Relaxed structures: Ni(111) on LiYF4(112) (scheelite structure)

The metal film is strained to fit the substrate, and the learned potential PET-MAD placed it. DFT then relaxed the substrate's upper half and the film's two nearest planes, with the rest of the film rigid.

The substrate's slab alone (48 F, 12 Li and 12 Y atoms), relaxed in r2SCAN+rVV10:
72
Lattice="0 6.4623 0 -14.5226 0 0 0 0 27.1184" pbc="T T F"
F -8.459 0.809 5.5
F -1.198 0.809 5.5
F -10.982 5.167 5.834
F -3.721 5.167 5.834
F -12.896 1.029 5.938
F -5.635 1.029 5.938
F -14.367 4.51 6.214
F -7.106 4.51 6.214
Li -12.624 5.692 6.499
Li -5.363 5.692 6.499
Y -14.495 2.245 6.705
Y -7.234 2.245 6.705
Li -10.995 2.269 6.659
Li -3.734 2.269 6.659
F -9.295 3.228 6.669
F -2.033 3.228 6.669
Y -9.093 5.529 6.69
Y -1.832 5.529 6.69
F -12.498 2.961 7.533
F -5.236 2.961 7.533
F -10.359 0.779 7.56
F -3.098 0.779 7.56
F -7.612 0.409 7.892
F -0.351 0.409 7.892
F -12.287 5.452 8.483
F -5.026 5.452 8.483
F -7.491 3.07 8.804
F -0.229 3.07 8.804
F -9.491 5.169 8.842
F -2.23 5.169 8.842
F -10.683 2.619 9.544
F -3.422 2.619 9.544
Y -10.892 0.343 9.683
Li -7.261 0.343 9.683
Y -3.631 0.343 9.683
Li 0 0.343 9.683
Y -12.707 3.574 9.684
Li -9.077 3.574 9.684
Y -5.446 3.574 9.684
Li -1.815 3.574 9.684
F -12.916 1.306 9.799
F -5.655 1.308 9.794
F -14.107 5.21 10.527
F -6.842 5.212 10.528
F -8.853 0.836 10.566
F -1.593 0.835 10.57
F -11.309 4.931 10.888
F -4.045 4.93 10.887
F -8.708 3.494 11.466
F -1.466 3.493 11.473
F -11.117 0.971 11.837
F -3.862 0.968 11.832
F -13.254 3.12 11.799
F -5.974 3.13 11.804
F -14.328 0.67 12.706
F -7.055 0.676 12.698
Li -12.661 1.6 12.676
Li -5.385 1.616 12.695
Y -9.11 1.672 12.661
Y -1.861 1.666 12.665
Y -14.518 4.833 12.675
Y -7.246 4.838 12.676
Li -10.961 4.714 12.861
Li -3.706 4.703 12.861
F -1.995 5.847 13.149
F -9.248 5.854 13.145
F -10.665 2.926 13.427
F -3.431 2.905 13.437
F -12.627 5.21 13.512
F -5.357 5.221 13.52
F -7.859 3.091 13.866
F -0.611 3.092 13.87

The substrate's slab alone (48 F, 12 Li and 12 Y atoms), relaxed in r2SCAN+rVV10:
72
Lattice="0 6.4623 0 -14.5226 0 0 0 0 27.1184" pbc="T T F"
F -8.459 0.809 5.5
F -1.198 0.809 5.5
F -10.982 5.167 5.834
F -3.721 5.167 5.834
F -12.896 1.029 5.938
F -5.635 1.029 5.938
F -14.367 4.51 6.214
F -7.106 4.51 6.214
Li -12.624 5.692 6.499
Li -5.363 5.692 6.499
Y -14.495 2.245 6.705
Y -7.234 2.245 6.705
Li -10.995 2.269 6.659
Li -3.734 2.269 6.659
F -9.295 3.228 6.669
F -2.033 3.228 6.669
Y -9.093 5.529 6.69
Y -1.832 5.529 6.69
F -12.498 2.961 7.533
F -5.236 2.961 7.533
F -10.359 0.779 7.56
F -3.098 0.779 7.56
F -7.612 0.409 7.892
F -0.351 0.409 7.892
F -12.287 5.452 8.483
F -5.026 5.452 8.483
F -7.491 3.07 8.804
F -0.229 3.07 8.804
F -9.491 5.169 8.842
F -2.23 5.169 8.842
F -10.683 2.619 9.544
F -3.422 2.619 9.544
Y -10.892 0.343 9.683
Li -7.261 0.343 9.683
Y -3.631 0.343 9.683
Li 0 0.343 9.683
Y -12.707 3.574 9.684
Li -9.077 3.574 9.684
Y -5.446 3.574 9.684
Li -1.815 3.574 9.684
F -12.916 1.298 9.823
F -5.655 1.298 9.823
F -14.112 5.208 10.524
F -6.85 5.208 10.524
F -8.849 0.845 10.564
F -1.588 0.845 10.564
F -11.314 4.926 10.885
F -4.053 4.926 10.885
F -8.731 3.505 11.475
F -1.47 3.505 11.475
F -11.105 0.954 11.833
F -3.844 0.954 11.833
F -13.244 3.136 11.805
F -5.983 3.136 11.805
F -14.309 0.686 12.699
F -7.048 0.686 12.699
Li -12.607 1.647 12.708
Li -5.346 1.647 12.708
Y -9.108 1.669 12.662
Y -1.847 1.669 12.662
Y -14.512 4.847 12.675
Y -7.251 4.847 12.675
Li -10.983 4.684 12.865
Li -3.722 4.684 12.865
F -9.238 5.865 13.152
F -1.977 5.865 13.152
F -10.711 2.882 13.43
F -3.449 2.882 13.43
F -12.625 5.206 13.534
F -5.363 5.206 13.534
F -7.884 3.106 13.866
F -0.623 3.106 13.866

The strained film alone (68 Ni atoms), relaxed in r2SCAN+rVV10:
68
Lattice="0 6.4623 0 -14.5226 0 0 0 0 27.1184" pbc="T T F"
Ni -10.569 0.094 15.955
Ni -13.132 0.474 15.955
Ni -1.172 0.854 15.955
Ni -3.735 1.234 15.955
Ni -6.298 1.614 15.955
Ni -8.861 1.994 15.955
Ni -11.424 2.374 15.955
Ni -13.986 2.755 15.955
Ni -2.027 3.135 15.955
Ni -4.589 3.515 15.955
Ni -7.152 3.895 15.955
Ni -9.715 4.275 15.955
Ni -12.278 4.655 15.955
Ni -0.318 5.035 15.955
Ni -2.881 5.415 15.955
Ni -5.444 5.796 15.955
Ni -8.007 6.176 15.955
Ni -2.554 0.371 17.899
Ni -5.117 0.752 17.899
Ni -7.68 1.132 17.899
Ni -10.243 1.512 17.899
Ni -12.805 1.892 17.899
Ni -0.846 2.272 17.899
Ni -3.408 2.652 17.899
Ni -5.971 3.032 17.899
Ni -8.534 3.413 17.899
Ni -11.097 3.793 17.899
Ni -13.66 4.173 17.899
Ni -1.7 4.553 17.899
Ni -4.263 4.933 17.899
Ni -6.825 5.313 17.899
Ni -9.388 5.693 17.899
Ni -11.951 6.073 17.899
Ni -14.514 6.454 17.899
Ni -6.502 0.267 19.851
Ni -9.065 0.648 19.851
Ni -11.628 1.028 19.851
Ni -14.191 1.408 19.851
Ni -2.231 1.788 19.851
Ni -4.794 2.168 19.851
Ni -7.357 2.548 19.851
Ni -9.919 2.928 19.851
Ni -12.482 3.308 19.851
Ni -0.522 3.689 19.851
Ni -3.085 4.069 19.851
Ni -5.648 4.449 19.851
Ni -8.211 4.829 19.851
Ni -10.774 5.209 19.851
Ni -13.337 5.589 19.851
Ni -1.377 5.97 19.851
Ni -3.94 6.35 19.851
Ni -10.489 0.141 21.853
Ni -13.052 0.521 21.853
Ni -1.092 0.901 21.853
Ni -3.655 1.281 21.853
Ni -6.218 1.661 21.853
Ni -8.78 2.042 21.853
Ni -11.343 2.422 21.853
Ni -13.906 2.802 21.853
Ni -1.946 3.182 21.853
Ni -4.509 3.562 21.853
Ni -7.072 3.942 21.853
Ni -9.635 4.322 21.853
Ni -12.198 4.702 21.853
Ni -0.238 5.083 21.853
Ni -2.801 5.463 21.853
Ni -5.363 5.843 21.853
Ni -7.926 6.223 21.853
